Relaxed structures from a DFT study of these cases:
- an O vacancy with added NH near the interface of amorphous Al2O3 on amorphous InGaZnO4
- an O vacancy near the interface of amorphous Al2O3 on amorphous InGaZnO4

They can include metastable forms and reference structures, such as a clean host or a free molecule. Learned potentials proposed many of the starting structures, and made any amorphous part.

A periodic cell (Al52Ga20HIn20NO157Zn20, charge +2), relaxed in r2SCAN:
271
Lattice="11 0 0 0 11 0 0 0 25.6374" pbc="T T T"
N 5.369 6.839 0.099
Ga 8.41 3.818 0.152
O 0.27 9.899 0.251
In 2.572 3.822 0.525
Zn 3.695 0.337 0.725
O 7.399 9.107 0.692
O 8.965 5.371 1.012
Ga 5.564 5.096 1.093
In 10.951 6.051 1.116
In 3.43 7.369 1.144
O 1.292 7.656 1.111
In 9.501 8.975 1.136
O 5.805 3.157 1.186
Zn 8.038 1.125 1.347
H 6.882 9.716 1.258
O 9.118 2.749 1.559
O 3.732 5.23 1.557
O 3.271 9.58 1.594
O 3.149 2.101 1.679
Zn 0.041 2.835 1.677
O 0.408 0.937 1.752
Zn 1.437 9.604 1.863
O 5.382 0.113 2.115
O 0.885 4.436 2.196
Ga 5.532 1.88 2.446
O 8.885 10.617 2.36
O 9.66 7.452 2.593
O 6.394 5.569 2.772
Zn 8.421 5.745 2.881
O 4.426 7.623 3.06
Ga 10.46 0.281 3.176
O 7.27 1.647 3.216
Ga 2.82 1.933 3.47
O 0.372 9.656 3.509
In 4.304 9.815 3.458
Zn 8.739 2.836 3.567
O 1.192 6.686 3.696
O 4.623 2.562 3.918
Zn 5.016 4.622 3.92
Ga 1.375 4.823 3.961
Ga 10.806 7.85 3.994
O 2.86 0.255 4.139
O 9.247 4.509 4.209
O 1.59 2.932 4.335
Zn 3.025 7.021 4.325
In 6.111 7.311 4.326
O 6.162 9.392 4.362
In 7.557 10.889 4.377
O 9.991 1.466 4.462
O 3.236 5.08 4.589
Zn 1.633 10.039 5.041
O 7.968 6.906 5.077
O 3.07 8.763 5.124
O 6.264 4.1 5.389
Ga 5.577 2.401 5.597
Zn 0.055 2.829 5.631
O 8.903 10.127 5.75
O 0.785 4.838 5.841
O 10.719 8.053 5.776
O 6.646 0.987 5.95
In 8.266 4.976 5.968
O 5.074 6.763 6.11
In 2.709 4.013 6.4
O 4.03 2.278 6.597
In 8.745 8.21 6.703
O 0.949 10.663 6.748
Zn 0.311 6.457 6.757
In 9.91 0.453 7.013
In 3.961 8.267 6.971
Zn 2.681 0.852 7.105
O 9.66 2.582 7.071
O 1.415 2.487 7.168
O 4.201 10.368 7.339
Zn 5.619 5.416 7.441
O 9.431 6.218 7.397
O 1.829 7.567 7.592
In 6.367 10.834 7.721
O 7.362 4.453 7.785
O 6.986 8.788 7.773
Ga 0.877 9.157 7.862
O 3.965 4.485 7.996
O 8.346 0.391 8.433
In 8 2.58 8.536
O 10.145 8.907 8.452
O 5.989 1.889 8.603
Ga 4.317 2.702 8.559
In 0.192 3.08 8.783
Zn 8.486 5.543 9.029
O 3.269 1.143 9.089
O 4.204 8.293 9.083
O 10.854 1.007 9.239
O 5.914 6.097 9.318
O 1.944 9.711 9.334
Ga 3.858 10.186 9.257
O 9.407 3.853 9.64
Zn 2.258 7.542 9.584
In 6.313 8.161 9.67
O 5.652 10.412 9.88
Zn 1.555 0.51 9.975
O 1.637 3.912 9.999
Ga 9.976 7.949 10.071
O 8.299 7.112 10.207
In 9.314 0.225 10.442
O 4.485 3.4 10.383
Ga 4.689 5.267 10.393
O 0.462 6.94 10.367
Zn 5.973 1.357 10.548
O 7.888 1.768 10.652
O 3.179 6.371 10.793
Ga 2.815 3.009 11.185
O 9.74 9.378 11.265
O 2.071 1.391 11.574
In 1.179 5.35 11.61
In 9.118 3.064 11.716
O 3.409 9.354 11.782
Zn 7.492 6.394 11.981
Ga 4.221 7.502 11.98
O 5.916 8.455 11.982
O 5.406 5.914 12.055
O 5.161 1.232 12.264
O 10.954 3.668 12.286
Zn 5.035 10.324 12.334
O 10.058 1.023 12.391
O 8.106 4.683 12.466
O 2.788 4.193 12.566
Ga 0.845 1.256 12.909
Ga 9.804 8.961 13.075
O 8.31 7.803 13.245
Ga 2.287 9.136 13.263
Zn 4.325 4.859 13.448
O 0.541 8.297 13.386
O 3.233 7.383 13.498
O 0.548 5.633 13.632
Ga 5.952 2.031 13.675
O 7.822 2.218 13.729
Ga 6.694 8.477 13.801
O 1.488 10.771 13.808
O 5.873 3.833 14.025
Al 0.036 4.011 14.088
Al 7.721 4.116 14.091
O 6.267 10.234 14.065
O 0.732 2.362 14.342
O 9.522 10.036 14.542
Al 0.642 7.015 14.627
In 9.324 1.151 14.795
O 9.399 3.831 14.871
O 7.446 5.627 15.073
O 3.083 9.28 15.074
O 5.723 7.653 15.24
O 4.115 5.729 15.329
Al 3.621 7.552 15.311
O 5.345 1.486 15.377
Al 1.895 10.487 15.547
O 10.204 7.302 15.591
O 1.962 6.802 15.733
Al 6.202 10.969 15.674
O 3.049 3.406 15.76
Al 5.806 5.76 15.847
O 0.67 4.267 15.983
Al 2.442 5.066 16.047
Al 8.652 6.544 16.044
Al 9.822 9.047 16.019
Al 1.374 2.519 16.057
O 7.848 0.359 16.228
O 2.223 1.004 16.282
O 8.182 8.31 16.332
O 0.46 9.725 16.348
Al 4.596 2.808 16.374
O 10.506 1.904 16.535
Al 9.799 3.612 16.69
O 5.726 4.161 16.785
O 5.54 9.802 16.811
Al 6.519 8.272 16.94
O 8.949 5.206 17.208
O 8.066 2.875 17.263
O 3.955 7.71 17.281
O 6.654 6.446 17.39
Al 7.27 4.398 17.626
O 2.742 10.213 17.748
Al 7.916 1.21 17.779
O 2.509 5.232 17.822
Al 4.192 9.352 17.85
O 4.283 1.977 17.892
O 1.548 2.607 18.042
Al 2.638 1.079 18.118
Al 0.993 9.626 18.056
Al 2.729 6.9 18.307
O 10.348 3.566 18.503
O 1.374 7.982 18.538
Al 10.897 1.827 18.646
O 10.201 9.142 18.56
O 6.489 0.609 18.651
Al 1.208 4.317 18.69
O 6.764 8.561 18.724
O 9.322 0.876 18.791
O 0.869 0.231 18.852
O 0.182 5.765 19.015
Al 9.484 5.082 19.225
Al 7.238 6.849 19.15
O 7.469 4.809 19.343
O 8.976 6.871 19.323
Al 10.717 7.488 19.277
Al 5.106 1.596 19.434
O 4.583 9.416 19.654
Al 9.516 10.352 19.658
Al 6.41 10.051 19.771
O 3.359 0.955 19.885
O 3.489 6.781 19.913
O 2.027 4.224 20.347
O 5.918 2.932 20.423
O 5.992 6.48 20.384
O 0.504 1.952 20.46
O 8.018 10.211 20.503
Al 1.013 0.226 20.735
Al 4.859 7.834 20.723
Al 6.185 4.725 20.786
O 5.62 0.46 20.899
O 2.135 9.768 20.902
Al 3.792 10.564 20.933
O 9.755 4.705 20.951
O 0.087 7.553 21.01
Al 2.984 5.545 21.07
O 10.471 10.416 21.101
Al 1.39 3.01 21.487
O 6.189 8.864 21.509
Al 6.573 1.815 21.737
O 4.432 4.763 21.805
Al 0.044 5.811 21.769
Al 1.652 8.179 21.78
O 1.796 6.307 22.116
O 3.679 8.078 22.08
Al 7.623 9.652 22.116
O 8.244 2.357 22.241
O 7.2 4.902 22.319
Al 8.9 4.176 22.411
O 2.765 2.456 22.548
O 1.058 0.483 22.566
O 0.502 4.001 22.607
O 3.919 10.891 22.747
Al 10.645 10.264 22.874
Al 4.169 3.432 22.962
O 9.056 9.107 22.997
O 7.128 0.151 23.093
O 5.648 2.462 23.11
O 9.806 5.989 23.053
O 0.751 8.857 23.281
Al 2.54 0.835 23.36
Al 9.308 7.492 23.713
Al 4.108 8.063 23.739
Al 5.411 10.913 23.745
Al 8.498 1.409 23.76
Al 6.67 5.699 23.792
O 9.976 0.482 24.175
O 9.375 3.631 24.162
O 5.071 6.531 24.217
O 7.598 7.179 24.168
Al 0.16 3.891 24.294
O 5.422 9.193 24.265
O 4.124 3.616 24.715
O 2.771 8.075 24.796
O 2.199 0.476 25.015
Al 5.733 2.622 25.031
Al 1.01 8.399 25.014
O 5.077 0.929 25.104
O 6.74 4.476 25.059
O 7.576 1.928 25.213
O 1.053 5.091 25.209
O 10.216 7.681 25.223
Al 6.518 8.156 25.162
O 0.62 2.536 25.344
Al 0.491 0.713 25.504

A periodic cell (Al52Ga20HIn20NO157Zn20, charge +2), relaxed in r2SCAN:
271
Lattice="11 0 0 0 11 0 0 0 25.6374" pbc="T T T"
O 7.612 9.514 0.169
O 0.292 9.918 0.247
Ga 8.308 3.751 0.283
In 2.581 3.94 0.498
Zn 6.945 0.253 0.685
Zn 3.564 0.533 0.683
N 5.795 7.244 0.79
In 9.417 9.095 1.048
Ga 5.696 5.282 1.104
O 8.971 5.323 1.098
In 3.586 7.503 1.075
O 1.409 7.717 1.139
O 5.865 3.246 1.194
In 10.961 6.146 1.167
O 3.833 5.367 1.349
O 9.1 2.72 1.629
Zn 0.014 2.89 1.646
O 3.355 9.812 1.621
O 0.401 0.97 1.743
O 3.091 2.195 1.655
H 6.096 7.589 1.696
Zn 1.476 9.64 1.851
O 0.921 4.481 2.198
O 5.843 0.3 2.368
O 9.635 7.54 2.541
O 8.795 10.606 2.466
Ga 5.812 2.132 2.593
O 6.399 5.543 2.938
Zn 8.443 5.804 2.959
Ga 10.371 0.298 3.096
O 4.31 7.678 3.14
Ga 2.846 2.025 3.451
Zn 8.865 2.876 3.534
O 0.401 9.725 3.506
In 4.282 9.881 3.51
O 1.041 6.721 3.733
O 7.163 2.114 3.858
O 4.598 2.698 3.909
Zn 4.964 4.7 3.991
Ga 1.329 4.874 3.989
Ga 10.716 7.985 3.986
In 7.38 10.923 4.137
O 2.921 0.366 4.186
O 9.355 4.566 4.261
Zn 2.853 7.13 4.275
O 1.637 3.01 4.379
In 6.025 7.308 4.409
O 10.11 1.473 4.492
O 6.042 9.374 4.459
O 3.194 5.203 4.601
Zn 1.603 10.194 5.038
O 7.931 6.899 5.077
O 2.959 8.834 5.143
Ga 5.696 2.418 5.522
O 8.768 10.069 5.49
O 6.147 4.243 5.597
Zn 0.133 2.944 5.675
O 10.649 8.126 5.793
O 6.541 0.872 5.938
O 0.837 4.907 5.918
In 8.327 4.992 5.99
O 5.032 6.815 6.205
In 2.781 4.065 6.416
In 9.759 0.561 6.492
O 4.121 2.346 6.613
In 8.674 8.258 6.635
O 0.82 10.761 6.73
Zn 0.289 6.537 6.751
O 9.696 2.658 7.024
In 3.832 8.287 6.977
Zn 2.717 0.927 7.107
O 1.483 2.537 7.202
O 4.113 10.384 7.339
Zn 5.665 5.357 7.373
O 9.419 6.294 7.429
O 1.728 7.689 7.624
In 6.323 10.816 7.674
O 7.433 4.445 7.813
O 7.02 8.813 7.811
Ga 0.786 9.301 7.887
O 8.41 0.42 8.139
O 3.994 4.519 8.087
In 8.068 2.545 8.527
O 6.056 1.881 8.649
Ga 4.383 2.693 8.572
O 10.082 9.046 8.604
In 0.218 3.059 8.806
O 3.297 1.16 9.13
Zn 8.542 5.514 9.052
O 4.164 8.318 9.096
O 5.904 6.107 9.244
Ga 3.844 10.219 9.254
O 1.912 9.76 9.355
O 10.911 1.122 9.526
Zn 2.211 7.632 9.604
O 9.411 3.806 9.666
In 6.292 8.153 9.663
O 5.676 10.387 9.818
O 1.657 3.897 10.041
In 9.328 10.922 9.985
Zn 1.604 0.523 10.107
Ga 9.959 7.909 10.126
Ga 4.616 5.267 10.246
O 8.29 7.069 10.227
O 4.509 3.403 10.395
O 0.456 6.926 10.362
Zn 6.088 1.258 10.553
O 8.039 1.502 10.587
O 3.156 6.393 10.753
Ga 2.861 2.996 11.2
O 9.741 9.371 11.293
In 1.185 5.354 11.594
O 2.156 1.395 11.693
In 9.162 2.817 11.746
O 3.397 9.363 11.794
Ga 4.22 7.506 11.936
O 5.907 8.448 11.95
O 5.413 5.891 11.952
Zn 7.513 6.296 11.967
O 5.204 1.217 12.231
O 10.901 3.728 12.277
O 8.133 4.56 12.391
Zn 5.014 10.316 12.386
O 2.834 4.243 12.544
O 10.124 1.073 12.754
Ga 0.944 1.241 13.05
Ga 9.806 8.942 13.095
O 8.313 7.748 13.209
Ga 2.307 9.126 13.3
Zn 4.371 4.915 13.401
O 0.563 8.289 13.387
O 3.281 7.355 13.482
O 0.607 5.635 13.627
Ga 5.94 2.041 13.658
O 7.799 2.201 13.727
Ga 6.71 8.444 13.77
O 1.55 10.748 13.908
O 5.889 3.856 13.967
O 6.264 10.2 14.045
Al 0.074 4.029 14.089
Al 7.766 4.079 14.058
O 1.026 2.542 14.297
Al 0.672 7.011 14.633
O 9.499 9.939 14.587
In 9.309 1.065 14.774
O 9.439 3.829 14.836
O 7.476 5.598 15.028
O 3.154 9.248 15.073
O 5.754 7.623 15.218
O 4.15 5.709 15.314
Al 3.677 7.526 15.305
O 5.338 1.473 15.35
O 10.232 7.252 15.599
Al 1.987 10.444 15.649
O 2.004 6.8 15.724
Al 6.194 10.944 15.652
O 3.092 3.422 15.815
Al 5.843 5.721 15.828
O 0.683 4.287 16.037
Al 8.67 6.504 16.03
Al 1.431 2.539 16.06
Al 2.473 5.071 16.062
Al 9.853 8.989 16.061
O 7.835 0.331 16.205
O 2.27 1.017 16.29
O 8.207 8.254 16.349
O 10.552 1.895 16.42
Al 4.614 2.777 16.396
O 0.496 9.676 16.356
Al 9.825 3.585 16.657
O 5.769 4.116 16.748
O 5.553 9.769 16.787
Al 6.538 8.239 16.931
O 8.095 2.828 17.229
O 8.95 5.167 17.19
O 3.983 7.679 17.279
O 6.661 6.406 17.369
Al 7.296 4.344 17.614
O 2.75 10.176 17.671
Al 7.915 1.169 17.763
O 2.527 5.23 17.837
Al 4.213 9.326 17.84
O 4.316 1.953 17.911
O 1.554 2.597 18.043
Al 2.656 1.073 18.128
Al 1.005 9.6 18.068
Al 2.755 6.893 18.319
O 10.341 3.529 18.483
O 10.2 9.11 18.537
O 6.505 0.559 18.64
Al 1.187 4.312 18.643
O 1.389 7.962 18.554
O 9.349 0.831 18.735
Al 10.911 1.806 18.652
O 6.77 8.521 18.71
O 0.896 0.22 18.824
O 0.143 5.755 18.922
Al 7.222 6.806 19.145
Al 9.466 5.052 19.214
O 7.488 4.76 19.327
O 8.967 6.849 19.334
Al 10.712 7.459 19.254
Al 5.136 1.543 19.457
O 4.57 9.37 19.626
Al 9.498 10.319 19.642
Al 6.404 9.994 19.784
O 3.352 0.919 19.873
O 3.482 6.753 19.929
O 1.914 4.249 20.341
O 0.468 1.932 20.445
O 5.97 6.413 20.353
O 5.989 2.836 20.451
O 8.015 10.207 20.505
Al 1.004 0.211 20.712
Al 4.863 7.792 20.728
Al 6.172 4.65 20.788
O 5.584 0.382 20.872
O 9.78 4.71 20.944
O 2.108 9.775 20.856
Al 3.789 10.52 20.936
Al 2.979 5.492 21.048
O 0.135 7.485 20.993
O 10.478 10.364 21.066
O 6.218 8.81 21.449
Al 1.329 3.006 21.479
O 4.402 4.623 21.679
Al 6.611 1.687 21.805
Al 0.069 5.767 21.817
Al 1.701 8.202 21.782
O 3.637 8.208 22.016
O 1.828 6.299 22.128
Al 7.612 9.641 22.131
O 8.276 2.36 22.24
O 7.198 4.873 22.302
Al 8.874 4.192 22.393
O 1.018 0.485 22.527
O 2.717 2.466 22.502
O 0.471 3.995 22.635
O 3.888 10.95 22.752
Al 4.16 3.382 22.928
Al 10.626 10.258 22.863
O 7.028 0.14 23.005
O 9.084 9.093 22.976
O 5.621 2.395 23.13
O 9.812 5.951 23.085
Al 2.486 0.862 23.311
O 0.778 8.866 23.27
Al 6.606 5.762 23.725
Al 9.314 7.48 23.75
Al 4.166 7.952 23.653
Al 5.376 10.886 23.733
O 5.072 6.5 23.778
Al 8.696 1.7 23.856
O 10.015 0.537 24.179
O 9.331 3.545 24.195
O 7.619 7.173 24.159
O 5.388 9.175 24.216
Al 0.116 3.938 24.33
O 4.078 3.492 24.694
O 2.837 8.084 24.769
O 2.163 0.536 24.971
Al 5.735 2.671 25.03
Al 1.056 8.41 25.017
O 6.709 4.578 25.081
Al 6.595 8.256 25.127
O 5.214 0.835 25.244
O 7.527 1.962 25.193
O 1.006 5.152 25.221
O 10.286 7.669 25.233
O 0.6 2.582 25.35
Al 0.454 0.748 25.503

A periodic cell (Al52Ga20HIn20NO157Zn20, charge +2), relaxed in r2SCAN:
271
Lattice="11 0 0 0 11 0 0 0 25.6374" pbc="T T T"
N 5.398 6.923 0.058
Ga 8.294 3.704 0.276
O 0.231 9.914 0.252
O 7.521 9.406 0.363
In 2.498 3.837 0.486
Zn 6.871 0.23 0.6
Zn 3.597 0.452 0.672
Ga 5.537 5.118 1.006
O 8.899 5.32 1.011
In 3.401 7.392 1.025
O 5.833 3.177 1.147
In 10.88 6.08 1.107
O 1.297 7.687 1.088
In 9.403 9.049 1.155
O 3.694 5.285 1.399
O 3.105 2.128 1.615
O 9.049 2.63 1.583
O 3.357 9.673 1.575
O 0.432 0.947 1.737
Zn 10.947 2.844 1.657
Zn 1.482 9.647 1.804
O 5.635 0.294 2.134
O 0.854 4.438 2.181
Ga 5.787 2.059 2.557
O 9.711 7.445 2.571
O 8.892 10.506 2.633
O 6.309 5.634 2.665
H 5.323 7.026 2.822
Zn 8.305 5.826 2.859
O 4.544 7.639 2.928
Ga 10.481 0.277 3.144
Ga 2.93 1.961 3.417
In 4.455 9.892 3.366
Zn 8.836 2.885 3.485
O 0.504 9.678 3.506
O 1.327 6.712 3.659
O 7.157 1.995 3.799
O 4.652 2.676 3.894
Ga 1.451 4.841 3.908
Ga 10.923 7.871 3.924
Zn 5.168 4.772 4.001
O 3.018 0.281 4.108
O 9.185 4.614 4.174
O 1.71 2.94 4.325
Zn 3.172 7.02 4.308
In 7.768 0.045 4.431
O 6.205 9.65 4.433
O 10.046 1.482 4.456
O 3.318 5.104 4.541
Zn 1.774 10.054 4.993
O 3.231 8.76 5.078
O 8.026 6.98 5.243
Ga 5.778 2.389 5.491
In 6.314 7.987 5.538
Zn 0.138 2.785 5.595
O 6.233 4.209 5.555
O 10.887 8.002 5.73
O 0.862 4.784 5.784
O 9.018 10.115 5.838
In 8.332 4.994 5.993
O 6.834 1.031 6.132
In 2.821 3.884 6.267
O 4.915 6.731 6.28
O 4.192 2.199 6.554
Zn 0.424 6.379 6.708
O 1.051 10.617 6.733
In 9.039 8.204 6.775
In 10.002 0.464 7.07
Zn 2.806 0.81 7.069
O 1.505 2.42 7.137
O 9.75 2.578 7.095
In 3.716 8.214 7.086
Zn 5.642 5.236 7.434
O 9.584 6.182 7.442
O 4.221 10.288 7.37
O 6.974 8.701 7.559
O 1.78 7.543 7.689
O 7.473 4.443 7.828
In 6.408 10.835 7.758
Ga 0.906 9.187 7.91
O 3.944 4.402 7.963
O 8.407 0.333 8.483
In 8.053 2.543 8.539
Ga 4.365 2.657 8.541
O 10.186 8.912 8.518
O 6.037 1.87 8.686
In 0.267 3.065 8.745
O 3.34 1.088 9.105
Zn 8.623 5.502 9.053
O 10.912 0.975 9.216
O 4.194 8.271 9.162
O 5.886 6.059 9.276
Ga 3.913 10.165 9.305
O 1.966 9.688 9.383
In 6.313 8.1 9.598
O 9.486 3.811 9.657
Zn 2.214 7.587 9.724
O 5.768 10.323 9.827
Zn 1.609 0.516 9.979
O 1.649 3.902 10.015
Ga 9.973 7.94 10.141
O 8.284 7.113 10.165
O 4.49 3.392 10.377
Ga 4.678 5.252 10.381
O 0.445 6.93 10.443
In 9.366 0.215 10.461
Zn 6.034 1.323 10.582
O 7.936 1.757 10.664
O 3.172 6.346 10.822
Ga 2.839 3.005 11.187
O 9.737 9.366 11.311
O 2.1 1.388 11.583
In 1.188 5.322 11.646
In 9.151 3.056 11.721
O 3.429 9.35 11.78
O 5.415 5.889 12.038
Zn 7.474 6.386 11.982
Ga 4.245 7.483 11.986
O 5.93 8.426 12.008
O 5.194 1.187 12.264
O 10.98 3.646 12.317
O 10.089 1.002 12.384
Zn 5.045 10.285 12.413
O 8.13 4.682 12.455
O 2.792 4.165 12.588
Ga 0.865 1.256 12.913
Ga 9.807 8.953 13.13
O 8.323 7.776 13.256
Ga 2.292 9.12 13.261
Zn 4.335 4.836 13.441
O 0.546 8.291 13.408
O 3.231 7.373 13.489
Ga 5.975 2.007 13.676
O 7.844 2.201 13.728
O 0.532 5.63 13.654
Ga 6.71 8.447 13.821
O 1.513 10.764 13.795
O 5.887 3.81 13.994
Al 0.032 4.003 14.115
Al 7.727 4.109 14.077
O 6.28 10.208 14.078
O 0.695 2.332 14.361
O 9.515 10.013 14.6
Al 0.627 7.013 14.653
In 9.332 1.124 14.81
O 9.389 3.836 14.879
O 7.43 5.619 15.055
O 3.104 9.272 15.061
O 5.702 7.629 15.235
O 4.104 5.707 15.309
Al 3.62 7.537 15.303
O 5.335 1.466 15.365
Al 1.914 10.479 15.536
O 10.2 7.295 15.634
O 3.037 3.39 15.748
O 1.962 6.794 15.737
Al 6.193 10.95 15.683
Al 5.791 5.737 15.836
O 0.666 4.257 15.981
Al 2.439 5.052 16.039
Al 8.638 6.53 16.031
Al 1.362 2.51 16.063
Al 9.813 9.036 16.118
O 7.834 0.349 16.229
O 2.22 1.001 16.271
O 8.145 8.283 16.317
O 0.485 9.707 16.317
Al 4.576 2.783 16.365
O 10.486 1.896 16.547
Al 9.759 3.596 16.693
O 5.706 4.135 16.76
O 5.521 9.777 16.797
Al 6.487 8.239 16.931
O 8.913 5.192 17.201
O 8.037 2.864 17.255
O 3.934 7.689 17.272
O 6.617 6.411 17.383
Al 7.236 4.386 17.619
O 2.734 10.208 17.722
Al 7.879 1.201 17.776
O 2.495 5.213 17.814
Al 4.172 9.331 17.832
O 4.264 1.969 17.888
O 1.525 2.599 18.029
Al 0.998 9.62 18.02
Al 2.619 1.076 18.107
Al 2.695 6.887 18.293
O 10.141 9.126 18.433
O 10.317 3.555 18.495
O 1.348 7.985 18.531
O 6.454 0.588 18.631
Al 10.862 1.812 18.617
Al 1.165 4.314 18.659
O 6.716 8.527 18.708
O 0.836 0.212 18.814
O 9.291 0.86 18.768
O 0.135 5.771 18.916
Al 7.194 6.822 19.147
Al 9.451 5.085 19.191
Al 10.683 7.474 19.234
O 7.442 4.79 19.335
O 8.936 6.874 19.302
Al 5.081 1.576 19.433
O 4.533 9.385 19.628
Al 9.475 10.319 19.6
Al 6.364 10.016 19.755
O 3.303 0.948 19.866
O 3.434 6.76 19.906
O 1.932 4.237 20.342
O 0.447 1.93 20.425
O 5.912 2.882 20.436
O 5.936 6.438 20.362
O 7.983 10.186 20.457
Al 0.969 0.204 20.691
Al 4.819 7.807 20.697
Al 6.15 4.683 20.777
O 5.55 0.413 20.855
O 9.732 4.74 20.921
O 2.095 9.751 20.872
Al 3.747 10.549 20.895
O 0.062 7.521 20.973
O 10.441 10.36 21.036
Al 2.933 5.527 21.066
Al 1.3 3.002 21.464
O 6.165 8.832 21.452
Al 6.584 1.72 21.757
O 4.38 4.723 21.781
Al 0.008 5.809 21.771
Al 1.616 8.171 21.765
O 1.756 6.292 22.131
O 3.64 8.073 22.052
Al 7.586 9.648 22.082
O 8.236 2.388 22.204
O 7.162 4.903 22.302
Al 8.866 4.205 22.375
O 0.987 0.471 22.508
O 2.683 2.456 22.51
O 0.401 3.968 22.603
O 3.841 10.905 22.715
Al 10.58 10.261 22.833
Al 4.117 3.385 22.924
O 7.032 0.158 22.955
O 9.027 9.108 22.962
O 5.57 2.376 23.085
O 9.764 5.951 23.074
Al 2.452 0.836 23.301
O 0.692 8.854 23.254
Al 5.364 10.923 23.633
Al 9.285 7.496 23.715
Al 4.095 8.082 23.705
Al 8.663 1.684 23.81
Al 6.643 5.723 23.771
O 9.987 0.531 24.148
O 7.573 7.191 24.113
O 9.299 3.516 24.177
O 5.047 6.559 24.197
O 5.402 9.214 24.184
Al 0.083 3.906 24.3
O 4.072 3.531 24.687
O 2.735 8.139 24.743
O 2.146 0.497 24.965
Al 5.717 2.634 24.98
O 6.686 4.469 25.009
Al 0.949 8.417 24.998
O 5.162 0.829 25.139
O 7.491 1.896 25.147
Al 6.575 8.267 25.115
O 0.973 5.121 25.188
O 10.192 7.683 25.227
O 0.589 2.561 25.337
Al 0.436 0.727 25.495
